Relaxed structures: P42/mnm MgF2(100) on F-43m CdTe(100)

6 cells of MgF2(100) on 4 of CdTe(100), with [001] along [01-1]; the film is strained by +1.7% and +0.6% in the plane and −1.1% along its normal. The learned potential PET-MAD placed the film on the substrate, for up to three pairs of terminations. DFT then relaxed up to 6 Å on each side of the interface, with the rest of the substrate held and the rest of the film rigid, and the same atoms of each slab alone.

The interface (28 Cd, 96 F, 48 Mg and 28 Te atoms), relaxed in r2SCAN+rVV10:
200
Lattice="0 9.2304 0 -9.2304 0 0 0 0 53.76" pbc="T T F"
Cd -6.926 2.304 7.096
Te -4.296 2.308 7.128
Te -0.323 2.311 7.132
Te -8.912 6.923 7.128
Te -4.938 6.926 7.132
Cd -2.311 6.919 7.096
Cd -4.615 0.003 8.812
Cd 0 0.001 8.809
Cd -4.615 4.616 8.809
Cd 0 4.618 8.812
Te -6.925 0.015 10.459
Te -6.922 4.602 10.459
Te -2.309 4.63 10.459
Te -2.307 9.217 10.459
Cd -6.923 2.308 12.084
Cd -2.308 2.308 12.084
Cd -6.923 6.923 12.084
Cd -2.308 6.923 12.084
Te -4.615 2.308 13.716
Te 0 2.308 13.716
Te -4.615 6.923 13.716
Te 0 6.923 13.716
Cd -4.615 0 15.347
Cd 0 0 15.347
Cd -4.615 4.615 15.347
Cd 0 4.615 15.347
Te -6.923 0 16.979
Te -2.308 0 16.979
Te -6.923 4.615 16.979
Te -2.308 4.615 16.979
Cd -6.923 2.308 18.611
Cd -2.308 2.308 18.611
Cd -6.923 6.923 18.611
Cd -2.308 6.923 18.611
Te -4.615 2.308 20.242
Te 0 2.308 20.242
Te -4.615 6.923 20.242
Te 0 6.923 20.242
Cd -4.615 0 21.874
Cd 0 0 21.874
Cd -4.615 4.615 21.874
Cd 0 4.615 21.874
Te -6.902 0.007 23.53
Te -2.325 0.025 23.487
Te -6.937 4.633 23.469
Te -2.292 4.644 23.509
Cd -2.41 2.31 25.141
Cd -7.048 2.375 25.133
Cd -6.994 6.881 25.162
Cd -2.369 6.979 25.155
Te -0.065 1.904 26.77
Te -4.683 2.81 26.757
Te -4.646 6.74 26.805
Te -0.033 7.175 26.794
Cd -5.004 0.169 27.033
Cd -0.365 4.536 27.128
F -7.187 4.195 28.626
F -2.485 0.986 28.711
F -6.833 0.949 28.8
F -2.231 4.213 28.755
F -6.848 7.24 28.945
F -2.243 7.241 28.945
Mg -7.672 2.573 29.58
Mg -3.079 2.604 29.582
Mg -7.67 5.701 29.724
Mg -3.08 5.709 29.694
Mg -7.695 8.734 29.752
Mg -3.042 8.745 29.787
F -4.116 4.144 30.44
F -8.729 1.069 30.471
F -4.129 1.064 30.523
F -8.741 4.138 30.5
F -8.751 7.207 30.543
F -4.137 7.232 30.544
F -6.371 2.62 31.057
F -1.766 2.595 31.063
F -6.365 5.655 31.144
F -1.787 5.672 31.16
F -6.404 8.767 31.197
F -1.743 8.78 31.187
Mg -5.436 1.078 31.98
Mg -0.8 1.086 31.981
Mg -5.414 4.133 31.966
Mg -0.823 4.135 31.964
Mg -5.436 7.219 32.002
Mg -0.818 7.212 32.005
F -4.496 2.61 32.849
F -9.113 2.611 32.852
F -9.111 5.671 32.863
F -4.484 5.673 32.853
F -9.093 8.767 32.857
F -4.491 8.765 32.866
F -6.811 1.082 33.386
F -2.189 1.078 33.386
F -6.803 4.137 33.378
F -2.197 4.134 33.38
F -6.809 7.214 33.397
F -2.194 7.222 33.398
Mg -7.728 2.606 34.275
Mg -3.113 2.606 34.275
Mg -7.728 5.683 34.275
Mg -3.113 5.683 34.275
Mg -7.728 8.76 34.275
Mg -3.113 8.76 34.275
F -8.634 1.068 35.169
F -4.019 1.068 35.169
F -8.634 4.144 35.169
F -4.019 4.144 35.169
F -8.634 7.221 35.169
F -4.019 7.221 35.169
F -6.327 2.606 35.65
F -1.712 2.606 35.65
F -6.327 5.683 35.65
F -1.712 5.683 35.65
F -6.327 8.76 35.65
F -1.712 8.76 35.65
Mg -5.421 1.068 36.544
Mg -0.806 1.068 36.544
Mg -5.421 4.144 36.544
Mg -0.806 4.144 36.544
Mg -5.421 7.221 36.544
Mg -0.806 7.221 36.544
F -9.13 2.606 37.437
F -4.515 2.606 37.437
F -9.13 5.683 37.437
F -4.515 5.683 37.437
F -9.13 8.76 37.437
F -4.515 8.76 37.437
F -6.823 1.068 37.919
F -2.207 1.068 37.919
F -6.823 4.144 37.919
F -2.207 4.144 37.919
F -6.823 7.221 37.919
F -2.207 7.221 37.919
Mg -7.728 2.606 38.813
Mg -3.113 2.606 38.813
Mg -7.728 5.683 38.813
Mg -3.113 5.683 38.813
Mg -7.728 8.76 38.813
Mg -3.113 8.76 38.813
F -8.634 1.068 39.706
F -4.019 1.068 39.706
F -8.634 4.144 39.706
F -4.019 4.144 39.706
F -8.634 7.221 39.706
F -4.019 7.221 39.706
F -6.327 2.606 40.188
F -1.712 2.606 40.188
F -6.327 5.683 40.188
F -1.712 5.683 40.188
F -6.327 8.76 40.188
F -1.712 8.76 40.188
Mg -5.421 1.068 41.081
Mg -0.806 1.068 41.081
Mg -5.421 4.144 41.081
Mg -0.806 4.144 41.081
Mg -5.421 7.221 41.081
Mg -0.806 7.221 41.081
F -9.122 2.606 41.976
F -4.506 2.606 41.976
F -9.122 5.683 41.976
F -4.506 5.683 41.976
F -9.122 8.76 41.976
F -4.506 8.76 41.976
F -6.806 1.068 42.483
F -2.191 1.068 42.483
F -6.806 4.145 42.483
F -2.191 4.145 42.483
F -6.806 7.222 42.483
F -2.191 7.222 42.483
Mg -7.729 2.607 43.367
Mg -3.114 2.607 43.367
Mg -7.729 5.684 43.367
Mg -3.114 5.684 43.367
Mg -7.729 8.761 43.367
Mg -3.114 8.761 43.367
F -8.669 1.068 44.245
F -4.054 1.068 44.245
F -8.669 4.145 44.245
F -4.054 4.145 44.245
F -8.669 7.222 44.245
F -4.054 7.222 44.245
F -6.426 2.606 44.836
F -1.811 2.606 44.836
F -6.426 5.683 44.836
F -1.811 5.683 44.836
F -6.426 8.76 44.836
F -1.811 8.76 44.836
Mg -5.358 1.069 45.686
Mg -0.742 1.069 45.686
Mg -5.358 4.145 45.686
Mg -0.742 4.145 45.686
Mg -5.358 7.222 45.686
Mg -0.742 7.222 45.686
F -4.771 2.607 46.656
F -0.156 2.607 46.656
F -4.771 5.684 46.656
F -0.156 5.684 46.656
F -4.771 8.761 46.656
F -0.156 8.761 46.656

The strained slab of P42/mnm MgF2(100) alone (96 F and 48 Mg atoms), relaxed in r2SCAN+rVV10:
144
Lattice="0 9.2304 0 -9.2304 0 0 0 0 32" pbc="T T F"
F -7.056 1.079 7.044
F -2.441 1.079 7.044
F -7.056 4.156 7.044
F -2.441 4.156 7.044
F -7.056 7.233 7.044
F -2.441 7.233 7.044
Mg -7.659 2.618 7.994
Mg -3.044 2.618 7.995
Mg -7.66 5.694 7.994
Mg -3.044 5.695 7.994
Mg -7.66 8.771 7.994
Mg -3.044 8.771 7.994
F -8.732 1.079 8.842
F -4.117 1.079 8.842
F -8.732 4.156 8.842
F -4.117 4.156 8.842
F -8.732 7.233 8.842
F -4.117 7.233 8.842
F -6.36 2.617 9.439
F -1.745 2.617 9.439
F -6.36 5.694 9.439
F -1.745 5.694 9.439
F -6.36 8.771 9.439
F -1.745 8.771 9.439
Mg -5.418 1.079 10.306
Mg -0.803 1.079 10.306
Mg -5.419 4.155 10.306
Mg -0.803 4.155 10.305
Mg -5.419 7.232 10.305
Mg -0.803 7.232 10.306
F -9.111 2.617 11.195
F -4.496 2.617 11.195
F -9.111 5.694 11.195
F -4.496 5.694 11.195
F -9.111 8.771 11.195
F -4.496 8.771 11.195
F -6.807 1.078 11.705
F -2.192 1.078 11.705
F -6.807 4.155 11.705
F -2.192 4.155 11.704
F -6.807 7.232 11.704
F -2.192 7.232 11.705
Mg -7.722 2.617 12.598
Mg -3.107 2.617 12.598
Mg -7.722 5.694 12.598
Mg -3.107 5.694 12.598
Mg -7.722 8.77 12.598
Mg -3.107 8.77 12.598
F -8.628 1.078 13.491
F -4.012 1.078 13.491
F -8.628 4.155 13.491
F -4.012 4.155 13.491
F -8.628 7.232 13.491
F -4.012 7.232 13.491
F -6.32 2.617 13.973
F -1.705 2.617 13.973
F -6.32 5.694 13.973
F -1.705 5.694 13.973
F -6.32 8.77 13.973
F -1.705 8.77 13.973
Mg -5.414 1.078 14.866
Mg -0.799 1.078 14.866
Mg -5.414 4.155 14.866
Mg -0.799 4.155 14.866
Mg -5.414 7.232 14.866
Mg -0.799 7.232 14.866
F -9.124 2.617 15.76
F -4.509 2.617 15.76
F -9.124 5.693 15.76
F -4.509 5.693 15.76
F -9.124 8.77 15.76
F -4.509 8.77 15.76
F -6.816 1.078 16.242
F -2.201 1.078 16.242
F -6.816 4.155 16.242
F -2.201 4.155 16.242
F -6.816 7.232 16.242
F -2.201 7.232 16.242
Mg -7.722 2.617 17.135
Mg -3.107 2.617 17.135
Mg -7.722 5.694 17.135
Mg -3.107 5.694 17.135
Mg -7.722 8.77 17.135
Mg -3.107 8.77 17.135
F -8.628 1.078 18.029
F -4.012 1.078 18.029
F -8.628 4.155 18.029
F -4.012 4.155 18.029
F -8.628 7.232 18.029
F -4.012 7.232 18.029
F -6.32 2.617 18.511
F -1.705 2.617 18.511
F -6.32 5.694 18.511
F -1.705 5.694 18.511
F -6.32 8.77 18.511
F -1.705 8.77 18.511
Mg -5.414 1.078 19.404
Mg -0.799 1.078 19.404
Mg -5.414 4.155 19.404
Mg -0.799 4.155 19.404
Mg -5.414 7.232 19.404
Mg -0.799 7.232 19.404
F -9.115 2.617 20.299
F -4.5 2.617 20.299
F -9.115 5.693 20.299
F -4.5 5.693 20.299
F -9.115 8.77 20.299
F -4.5 8.77 20.299
F -6.8 1.079 20.805
F -2.184 1.079 20.805
F -6.8 4.155 20.805
F -2.184 4.155 20.805
F -6.8 7.232 20.805
F -2.184 7.232 20.805
Mg -7.723 2.618 21.69
Mg -3.107 2.618 21.69
Mg -7.723 5.694 21.69
Mg -3.107 5.694 21.69
Mg -7.723 8.771 21.69
Mg -3.107 8.771 21.69
F -8.662 1.079 22.568
F -4.047 1.079 22.568
F -8.662 4.156 22.568
F -4.047 4.156 22.568
F -8.662 7.233 22.568
F -4.047 7.233 22.568
F -6.419 2.617 23.158
F -1.804 2.617 23.158
F -6.419 5.694 23.158
F -1.804 5.694 23.158
F -6.419 8.771 23.158
F -1.804 8.771 23.158
Mg -5.351 1.079 24.008
Mg -0.736 1.079 24.008
Mg -5.351 4.156 24.008
Mg -0.736 4.156 24.008
Mg -5.351 7.233 24.008
Mg -0.736 7.233 24.008
F -4.765 2.618 24.979
F -0.15 2.618 24.979
F -4.765 5.694 24.979
F -0.15 5.694 24.979
F -4.765 8.771 24.979
F -0.15 8.771 24.979

The interface (28 Cd, 96 F, 48 Mg and 28 Te atoms), relaxed in r2SCAN+rVV10:
200
Lattice="0 9.2304 0 -9.2304 0 0 0 0 56" pbc="T T F"
Te -0.024 2.299 6.897
Te -4.64 6.915 6.897
Cd -9.229 0.595 8.968
Cd -9.217 4.02 8.958
Cd -4.614 5.21 8.968
Cd -4.602 8.635 8.958
Te -6.919 0.006 10.482
Te -2.306 0.007 10.493
Te -6.921 4.622 10.493
Te -2.304 4.622 10.482
Cd -6.899 2.311 12.137
Cd -2.329 2.32 12.139
Cd -6.945 6.935 12.139
Cd -2.283 6.926 12.137
Te -4.615 2.308 13.759
Te 0 2.308 13.759
Te -4.615 6.923 13.759
Te 0 6.923 13.759
Cd -4.615 0 15.391
Cd 0 0 15.391
Cd -4.615 4.615 15.391
Cd 0 4.615 15.391
Te -6.923 0 17.023
Te -2.308 0 17.023
Te -6.923 4.615 17.023
Te -2.308 4.615 17.023
Cd -6.923 2.308 18.654
Cd -2.308 2.308 18.654
Cd -6.923 6.923 18.654
Cd -2.308 6.923 18.654
Te -4.615 2.308 20.286
Te 0 2.308 20.286
Te -4.615 6.923 20.286
Te 0 6.923 20.286
Cd -4.615 0 21.918
Cd 0 0 21.918
Cd -4.615 4.615 21.918
Cd 0 4.615 21.918
Te -6.923 0 23.55
Te -2.308 0 23.55
Te -6.923 4.615 23.55
Te -2.308 4.615 23.55
Cd -6.946 2.324 25.205
Cd -2.29 2.312 25.162
Cd -6.822 6.935 25.152
Cd -2.378 6.94 25.206
Te -9.191 6.96 26.697
Te -4.585 2.076 26.83
Te -4.637 6.47 26.811
Te -0.032 2.196 26.875
Cd -5.071 8.809 28.142
Cd -0.453 4.588 28.176
Cd -9.03 9.067 28.533
Cd -4.145 3.945 28.806
Te -2.289 5.529 29.881
Te -6.853 0.1 30.07
F -0.675 9.213 30.854
F -4.807 3.159 30.988
F -4.985 6.129 31.029
F -9.186 3.016 31.124
F -8.92 6.215 31.331
F -4.175 0.015 31.404
Mg -5.197 1.53 32.098
Mg -0.659 1.537 32.125
Mg -0.577 4.619 32.062
Mg -5.235 7.73 32.103
Mg -5.304 4.651 32.204
Mg -0.622 7.684 32.151
F -6.214 3.073 33.008
F -1.616 3.069 32.983
F -6.094 0.022 33.142
F -1.529 0.006 33.112
F -6.205 6.179 33.114
F -1.553 6.176 33.06
F -8.458 1.504 33.459
F -3.859 1.609 33.52
F -8.491 4.589 33.522
F -3.856 4.622 33.487
F -3.856 7.637 33.511
F -8.463 7.765 33.514
Mg -2.998 0.003 34.406
Mg -7.594 3.07 34.421
Mg -2.95 3.09 34.439
Mg -7.617 6.164 34.431
Mg -2.953 6.156 34.442
Mg -7.553 0.01 34.46
F -2.08 1.54 35.34
F -6.7 4.611 35.337
F -2.067 4.617 35.334
F -6.702 1.563 35.353
F -6.714 7.685 35.374
F -2.088 7.706 35.352
F -8.988 0.01 35.817
F -4.399 0.005 35.792
F -9.009 3.073 35.795
F -4.377 3.087 35.809
F -4.375 6.149 35.813
F -9.017 6.157 35.799
Mg -5.284 1.542 36.72
Mg -0.669 1.542 36.72
Mg -5.284 4.619 36.72
Mg -0.669 4.619 36.72
Mg -5.284 7.696 36.72
Mg -0.669 7.696 36.72
F -6.19 0.003 37.614
F -1.575 0.003 37.614
F -6.19 3.08 37.614
F -1.575 3.08 37.614
F -6.19 6.157 37.614
F -1.575 6.157 37.614
F -8.498 1.542 38.095
F -3.883 1.542 38.095
F -8.498 4.619 38.095
F -3.883 4.619 38.095
F -8.498 7.696 38.095
F -3.883 7.696 38.095
Mg -7.592 0.003 38.989
Mg -2.977 0.003 38.989
Mg -7.592 3.08 38.989
Mg -2.977 3.08 38.989
Mg -7.592 6.157 38.989
Mg -2.977 6.157 38.989
F -6.686 1.542 39.882
F -2.071 1.542 39.882
F -6.686 4.619 39.882
F -2.071 4.619 39.882
F -6.686 7.695 39.882
F -2.071 7.695 39.882
F -8.994 0.003 40.364
F -4.379 0.003 40.364
F -8.994 3.08 40.364
F -4.379 3.08 40.364
F -8.994 6.157 40.364
F -4.379 6.157 40.364
Mg -5.284 1.542 41.258
Mg -0.669 1.542 41.258
Mg -5.284 4.619 41.258
Mg -0.669 4.619 41.258
Mg -5.284 7.696 41.258
Mg -0.669 7.696 41.258
F -6.19 0.003 42.152
F -1.575 0.003 42.152
F -6.19 3.08 42.152
F -1.575 3.08 42.152
F -6.19 6.157 42.152
F -1.575 6.157 42.152
F -8.498 1.542 42.633
F -3.883 1.542 42.633
F -8.498 4.619 42.633
F -3.883 4.619 42.633
F -8.498 7.696 42.633
F -3.883 7.696 42.633
Mg -7.592 0.003 43.527
Mg -2.977 0.003 43.527
Mg -7.592 3.08 43.527
Mg -2.977 3.08 43.527
Mg -7.592 6.157 43.527
Mg -2.977 6.157 43.527
F -6.678 1.542 44.421
F -2.062 1.542 44.421
F -6.678 4.619 44.421
F -2.062 4.619 44.421
F -6.678 7.695 44.421
F -2.062 7.695 44.421
F -8.977 0.004 44.928
F -4.362 0.004 44.928
F -8.977 3.081 44.928
F -4.362 3.081 44.928
F -8.977 6.157 44.928
F -4.362 6.157 44.928
Mg -5.285 1.543 45.812
Mg -0.67 1.543 45.812
Mg -5.285 4.62 45.812
Mg -0.67 4.62 45.812
Mg -5.285 7.697 45.812
Mg -0.67 7.697 45.812
F -6.225 0.004 46.691
F -1.609 0.004 46.691
F -6.225 3.081 46.691
F -1.609 3.081 46.691
F -6.225 6.158 46.691
F -1.609 6.158 46.691
F -8.597 1.542 47.281
F -3.982 1.542 47.281
F -8.597 4.619 47.281
F -3.982 4.619 47.281
F -8.597 7.696 47.281
F -3.982 7.696 47.281
Mg -7.529 0.004 48.131
Mg -2.914 0.004 48.131
Mg -7.529 3.081 48.131
Mg -2.914 3.081 48.131
Mg -7.529 6.158 48.131
Mg -2.914 6.158 48.131
F -6.942 1.543 49.102
F -2.327 1.543 49.102
F -6.942 4.62 49.102
F -2.327 4.62 49.102
F -6.942 7.697 49.102
F -2.327 7.697 49.102
